Relaxed structures: C2/c Y2MoO6(100) on Fm-3m BaTe(100)

2 cells of Y2MoO6(100) on 5 of BaTe(100), with [010] along [01-3]; the film is strained by +4.0% and +1.1% in the plane and −1.6% along its normal. The learned potential PET-MAD placed the film on the substrate, for up to three pairs of terminations. DFT then relaxed up to 6 Å on each side of the interface, with the rest of the substrate held and the rest of the film rigid, and the same atoms of each slab alone.

The interface (30 Ba, 24 Mo, 144 O, 30 Te and 48 Y atoms), relaxed in r2SCAN+rVV10:
276
Lattice="4.9642 9.9285 0 -9.9285 4.9642 0 0 0 56" pbc="T T F"
Te -9.924 4.969 6.773
Te -4.959 4.969 6.773
Te 0.005 4.969 6.773
Te -4.959 9.933 6.773
Te 0.005 9.933 6.773
Ba -2.476 2.485 6.852
Ba -7.44 7.449 6.852
Ba -2.476 7.449 6.852
Ba 2.488 7.449 6.852
Ba -2.476 12.414 6.852
Te -2.478 2.489 10.274
Ba -9.922 4.97 10.254
Ba -4.958 4.97 10.254
Ba 0.006 4.97 10.254
Te -7.443 7.453 10.274
Te -2.478 7.453 10.274
Te 2.486 7.453 10.274
Ba -4.958 9.934 10.254
Ba 0.007 9.934 10.254
Te -2.478 12.417 10.274
Te 0 0 13.776
Ba -2.482 2.482 13.776
Te -4.964 4.964 13.776
Te 0 4.964 13.776
Ba -7.446 7.446 13.776
Ba -2.482 7.446 13.776
Ba 2.482 7.446 13.776
Te -4.964 9.928 13.776
Te 0 9.928 13.776
Ba -2.482 12.411 13.776
Ba 0 0 17.286
Te -2.482 2.482 17.286
Ba -4.964 4.964 17.286
Ba 0 4.964 17.286
Te -7.446 7.446 17.286
Te -2.482 7.446 17.286
Te 2.482 7.446 17.286
Ba -4.964 9.928 17.286
Ba 0 9.928 17.286
Te -2.482 12.411 17.286
Ba -2.469 2.499 20.704
Te 0.024 5.027 20.788
Ba -7.471 7.429 20.766
Ba 2.476 7.468 20.763
Te -0.002 9.9 20.772
Te -4.953 9.963 20.756
Te -4.954 14.832 20.823
Te -4.959 4.997 20.863
Ba -2.472 7.431 20.85
Ba -2.435 12.439 20.88
Te -2.471 2.387 23.957
Te -7.407 7.622 24.128
Ba -4.976 9.866 24.095
Ba 0.095 10.096 24.271
Ba -0.158 4.8 24.368
Ba -9.785 5.06 24.455
Te -2.575 12.219 24.521
Ba -4.966 5.092 24.631
Te -2.294 7.617 24.566
Te 2.452 7.397 25.252
O -1.947 3.845 26.741
O -0.012 1.394 26.792
O -4.861 3.644 26.763
O 0.542 4.673 26.835
O -6.956 5.72 26.826
O -4.521 6.823 26.813
O 0.549 10.912 26.797
O -4.421 13.713 26.83
Y -3.654 11.692 27.848
Mo -4.732 2.388 27.926
Y 2.461 5.396 27.899
Mo -5.895 6.521 27.912
Y -2.502 7.77 27.858
Mo -0.81 4.208 27.955
Mo -9.73 5.111 27.966
Y 1.326 9.04 27.954
O -6.732 8.054 28.515
O -1.457 12.262 28.634
O -1.671 5.654 28.713
O -2.896 9.783 28.707
O 3.485 9.849 28.677
O -5.476 10.762 28.721
O -0.554 8.245 28.783
O 2.074 7.282 28.96
O -0.731 2.776 29.089
O -3.564 3.207 29.08
O -5.683 5.237 29.192
O -8.518 5.786 29.155
O 0.971 4.784 29.333
O -3.993 7.267 29.306
O 0.809 10.643 29.317
O -4.128 13.154 29.315
Y -2.365 1.537 30.316
Y 1.423 2.873 30.293
Y -7.315 4.007 30.329
Y -3.549 5.346 30.283
Y 0.218 6.681 30.346
Y -4.729 9.175 30.262
Y -1.195 10.085 30.285
Y -6.099 12.6 30.352
O -1.728 6.11 31.417
O -6.673 8.593 31.365
O 3.091 9.523 31.401
O -1.874 11.997 31.39
O -0.205 1.661 31.525
O -2.365 3.546 31.52
O -5.16 4.142 31.531
O -7.342 6.02 31.546
O 1.974 6.933 31.733
O -0.322 8.558 31.679
O -2.989 9.412 31.654
O -5.274 11.026 31.675
O 0.394 4.472 31.91
O -4.573 6.942 31.906
O 0.699 11.305 31.913
O -4.279 13.773 31.913
Mo -0.172 0.279 32.654
Mo -5.136 2.761 32.654
Mo -1.232 4.335 32.655
Mo -6.196 6.818 32.655
Y -2.096 7.794 32.885
Y 1.512 8.811 32.886
Y -7.06 10.277 32.885
Y -3.453 11.293 32.886
O -2.028 5.515 33.816
O -6.992 7.997 33.816
O 3.365 10.172 33.801
O -1.599 12.654 33.801
O -0.939 3.066 33.898
O -3.935 3.262 33.901
O -5.903 5.548 33.898
O -8.899 5.744 33.901
O 2.893 7.371 34.33
O -0.102 7.569 34.334
O -2.071 9.853 34.33
O -5.066 10.051 34.334
O 0.995 5.12 34.419
O -3.97 7.602 34.419
O 0.555 10.392 34.43
O -4.409 12.874 34.43
Y -2.554 1.824 35.345
Y 1.054 2.837 35.344
Y -7.519 4.306 35.345
Y -3.911 5.319 35.344
Mo 0.191 6.298 35.574
Mo -4.773 8.78 35.574
Mo -0.872 10.354 35.578
Mo -5.837 12.836 35.578
O 3.237 9.27 36.345
O -1.728 11.753 36.345
O -1.436 6.174 36.352
O -6.401 8.656 36.352
O -0.728 2.083 36.521
O -3.02 3.707 36.521
O -5.692 4.565 36.521
O -7.984 6.189 36.521
O 1.321 7.097 36.711
O -0.857 8.978 36.719
O -3.643 9.579 36.711
O -5.821 11.46 36.719
O 0.684 4.519 36.824
O -4.28 7.002 36.824
O 0.845 11.034 36.826
O -4.12 13.516 36.826
Y 0.13 0.546 37.921
Y -4.835 3.028 37.921
Y -1.278 3.938 37.93
Y 2.467 5.238 37.929
Y -6.242 6.42 37.93
Y -2.497 7.72 37.929
Y 1.348 9.17 37.923
Y -3.617 11.652 37.923
O -1.994 5.857 39.028
O -6.959 8.339 39.028
O 3.132 9.885 39.029
O -1.832 12.367 39.029
O 2.495 7.311 39.142
O -0.294 7.913 39.134
O -2.469 9.793 39.142
O -5.259 10.395 39.134
O -0.421 2.398 39.331
O -3.093 3.257 39.33
O -5.385 4.88 39.331
O -8.057 5.739 39.33
O 0.578 5.141 39.506
O -4.386 7.623 39.506
O 0.293 10.717 39.504
O -4.672 13.199 39.504
Mo -0.279 6.537 40.276
Mo 3.626 8.112 40.276
Mo -5.243 9.02 40.276
Mo -1.339 10.594 40.276
Y -2.203 1.643 40.506
Y -7.167 4.125 40.506
Y -3.559 5.141 40.508
Y -8.524 7.624 40.508
O -1.706 6.502 41.422
O -6.67 8.984 41.422
O 2.83 9.292 41.437
O -2.134 11.774 41.437
O 0.923 7.039 41.522
O -1.046 9.324 41.519
O -4.042 9.521 41.522
O -6.01 11.806 41.519
O -0.209 1.417 41.955
O -2.178 3.701 41.952
O -5.173 3.899 41.955
O -7.143 6.183 41.952
O 0.888 11.379 42.04
O -4.076 13.861 42.04
O 0.448 4.24 42.051
O -4.516 6.723 42.051
Y 2.303 5.601 42.966
Y -2.661 8.083 42.966
Y 0.947 9.096 42.965
Y -4.018 11.578 42.965
Mo -4.88 2.628 43.196
Mo -0.979 4.202 43.2
Mo -9.844 5.11 43.196
Mo -5.944 6.684 43.2
O -1.834 5.601 43.966
O -6.799 8.083 43.966
O 3.421 9.95 43.973
O -1.543 12.432 43.973
O 1.83 7.468 44.16
O -0.829 8.354 44.161
O -3.135 9.95 44.16
O -5.793 10.836 44.161
O -0.959 2.825 44.345
O -3.755 3.434 44.336
O -5.923 5.307 44.345
O -8.72 5.916 44.336
O 0.726 4.878 44.468
O -4.239 7.36 44.468
O 0.566 10.791 44.464
O -4.398 13.274 44.464
Y -0.012 6.777 45.521
Y 3.579 7.75 45.527
Y -4.976 9.259 45.521
Y -1.385 10.232 45.527
Y -2.581 1.681 45.591
Y 1.15 2.931 45.592
Y -7.545 4.164 45.591
Y -3.815 5.413 45.592
O -2.016 6.296 46.446
O -6.981 8.778 46.446
O 2.75 9.641 46.446
O -2.214 12.123 46.446
O -0.497 1.712 46.842
O -2.592 3.726 46.839
O -5.461 4.194 46.842
O -7.556 6.208 46.839
O 1.696 7.131 47.076
O -0.648 8.649 47.07
O -3.268 9.613 47.076
O -5.612 11.131 47.07
O 0.285 4.597 47.282
O -4.68 7.08 47.282
O 0.525 11.298 47.279
O -4.439 13.78 47.279
Y 2.488 5.235 47.86
Y -2.476 7.717 47.86
Y 1.344 9.153 47.862
Y -3.621 11.635 47.862
Mo -0.328 0.341 48.06
Mo -5.292 2.823 48.06
Mo -1.394 4.413 48.059
Mo -6.358 6.895 48.059
O -1.787 5.859 49.048
O -6.751 8.341 49.048
O 3.243 9.719 49.049
O -1.721 12.201 49.049
O -1.167 3.196 49.202
O -4.18 3.369 49.202
O -6.132 5.678 49.202
O -9.145 5.851 49.202

The strained slab of C2/c Y2MoO6(100) alone (24 Mo, 144 O and 48 Y atoms), relaxed in r2SCAN+rVV10:
216
Lattice="4.9642 9.9285 0 -9.9285 4.9642 0 0 0 35.84" pbc="T T F"
O 0.058 1.291 6.697
O -1.899 3.585 6.691
O -4.906 3.774 6.696
O -6.864 6.067 6.691
O 0.588 4.71 6.855
O -4.376 7.192 6.855
O 0.643 11.036 6.856
O -4.321 13.518 6.856
Mo -4.704 2.556 7.844
Mo -0.804 4.152 7.84
Mo -9.668 5.037 7.845
Mo -5.768 6.634 7.84
Y 2.471 5.282 8.035
Y -2.493 7.764 8.035
Y 1.322 9.192 8.037
Y -3.642 11.674 8.037
O -1.671 5.606 8.607
O -6.635 8.088 8.608
O 3.54 9.831 8.612
O -1.425 12.314 8.611
O 2.113 7.295 8.819
O -0.502 8.269 8.82
O -2.851 9.777 8.819
O -5.466 10.751 8.82
O -0.633 2.78 9.053
O -3.499 3.246 9.051
O -5.597 5.262 9.053
O -8.463 5.729 9.052
O 1.067 4.782 9.456
O -3.898 7.264 9.456
O 0.872 10.621 9.454
O -4.093 13.104 9.453
Y -2.267 1.56 10.289
Y -7.232 4.042 10.289
Y -3.505 5.282 10.288
Y -8.47 7.764 10.288
Y 0.243 6.682 10.359
Y -4.721 9.164 10.359
Y -1.137 10.13 10.367
Y -6.102 12.612 10.366
O -1.701 6.104 11.412
O -6.665 8.586 11.412
O 3.108 9.548 11.409
O -1.856 12.03 11.409
O -0.164 1.664 11.523
O -2.335 3.535 11.532
O -5.128 4.146 11.522
O -7.299 6.017 11.532
O 1.999 6.954 11.717
O -0.307 8.55 11.716
O -2.965 9.436 11.717
O -5.271 11.033 11.716
O 0.41 4.488 11.965
O -4.554 6.97 11.965
O 0.686 11.298 11.972
O -4.278 13.781 11.972
Mo -0.157 0.29 12.68
Mo -5.121 2.772 12.68
Mo -1.217 4.347 12.68
Mo -6.181 6.829 12.68
Y -2.081 7.806 12.91
Y 1.527 8.823 12.911
Y -7.045 10.288 12.91
Y -3.437 11.305 12.911
O -2.012 5.527 13.841
O -6.977 8.009 13.841
O 3.38 10.183 13.826
O -1.584 12.665 13.826
O -0.924 3.077 13.923
O -3.92 3.274 13.926
O -5.888 5.559 13.923
O -8.884 5.756 13.926
O 1.01 5.132 14.444
O 2.908 7.382 14.355
O -3.954 7.614 14.444
O -0.087 7.58 14.359
O -2.056 9.864 14.355
O -5.051 10.062 14.359
O 0.57 10.404 14.455
O -4.394 12.886 14.455
Y -2.539 1.835 15.37
Y 1.069 2.849 15.369
Y -7.504 4.317 15.37
Y -3.896 5.331 15.369
Mo 0.206 6.309 15.599
Mo -4.758 8.791 15.599
Mo -0.857 10.365 15.603
Mo -5.822 12.847 15.603
O -1.421 6.185 16.377
O -6.386 8.667 16.377
O 3.252 9.282 16.37
O -1.713 11.764 16.37
O -0.713 2.095 16.546
O -3.005 3.718 16.546
O -5.677 4.577 16.546
O -7.969 6.2 16.546
O 1.336 7.109 16.736
O -0.841 8.989 16.744
O -3.628 9.591 16.736
O -5.806 11.471 16.744
O 0.7 4.531 16.849
O -4.265 7.013 16.849
O 0.86 11.046 16.851
O -4.105 13.528 16.851
Y 0.145 0.557 17.946
Y -4.819 3.039 17.946
Y 1.363 9.181 17.948
Y -3.601 11.664 17.948
Y -1.263 3.949 17.955
Y 2.482 5.25 17.954
Y -6.227 6.431 17.955
Y -2.482 7.732 17.954
O -1.979 5.869 19.053
O -6.944 8.351 19.053
O 3.147 9.897 19.054
O -1.817 12.379 19.054
O 2.51 7.323 19.168
O -0.279 7.924 19.159
O -2.454 9.805 19.168
O -5.244 10.406 19.159
O -0.405 2.409 19.356
O -3.078 3.268 19.355
O -5.37 4.891 19.356
O -8.042 5.75 19.355
O 0.593 5.153 19.531
O -4.371 7.635 19.531
O 0.308 10.728 19.529
O -4.657 13.21 19.529
Mo -0.263 6.549 20.301
Mo 3.641 8.124 20.302
Mo -5.228 9.031 20.301
Mo -1.323 10.606 20.302
Y -2.187 1.654 20.531
Y -7.152 4.136 20.531
Y -3.544 5.153 20.533
Y -8.508 7.635 20.533
O -1.691 6.513 21.447
O -6.655 8.995 21.447
O 0.938 7.05 21.547
O -1.031 9.336 21.544
O 2.845 9.303 21.462
O -4.026 9.532 21.547
O -5.995 11.818 21.544
O -2.119 11.785 21.462
O -0.194 1.428 21.98
O -2.163 3.712 21.977
O -5.158 3.91 21.98
O -7.128 6.194 21.977
O 0.463 4.252 22.076
O -4.501 6.734 22.076
O 0.903 11.39 22.065
O -4.061 13.872 22.065
Y 2.318 5.612 22.991
Y -2.646 8.094 22.991
Y 0.962 9.107 22.99
Y -4.003 11.589 22.99
Mo -4.865 2.64 23.221
Mo -0.964 4.213 23.225
Mo -9.829 5.122 23.221
Mo -5.928 6.695 23.225
O -1.819 5.612 23.991
O -6.784 8.094 23.991
O 3.436 9.962 23.999
O -1.528 12.444 23.999
O 1.845 7.48 24.185
O -0.814 8.366 24.186
O -3.119 9.962 24.185
O -5.778 10.848 24.186
O -0.944 2.837 24.37
O -3.74 3.445 24.361
O -5.908 5.319 24.37
O -8.705 5.927 24.361
O 0.741 4.89 24.493
O -4.223 7.372 24.493
O 0.581 10.803 24.489
O -4.383 13.285 24.489
Y 0.003 6.788 25.547
Y -4.961 9.27 25.547
Y -2.566 1.693 25.616
Y 1.165 2.943 25.617
Y -7.53 4.175 25.616
Y -3.799 5.425 25.617
Y 3.594 7.762 25.552
Y -1.37 10.244 25.552
O -2.001 6.308 26.471
O -6.966 8.79 26.471
O 2.765 9.652 26.471
O -2.199 12.135 26.471
O -0.482 1.723 26.867
O -2.577 3.738 26.864
O -5.446 4.205 26.867
O -7.541 6.22 26.864
O 1.711 7.142 27.101
O -0.633 8.661 27.096
O -3.253 9.624 27.101
O -5.597 11.143 27.096
O 0.3 4.609 27.307
O -4.665 7.091 27.307
O 0.54 11.309 27.305
O -4.424 13.791 27.305
Y 2.503 5.246 27.885
Y -2.461 7.728 27.885
Y 1.359 9.164 27.887
Y -3.606 11.646 27.887
Mo -0.313 0.353 28.085
Mo -5.277 2.835 28.085
Mo -1.378 4.425 28.084
Mo -6.343 6.907 28.084
O -1.772 5.87 29.073
O -6.736 8.352 29.073
O 3.258 9.73 29.074
O -1.706 12.212 29.074
O -1.152 3.207 29.227
O -4.165 3.381 29.227
O -6.117 5.689 29.227
O -9.129 5.863 29.227
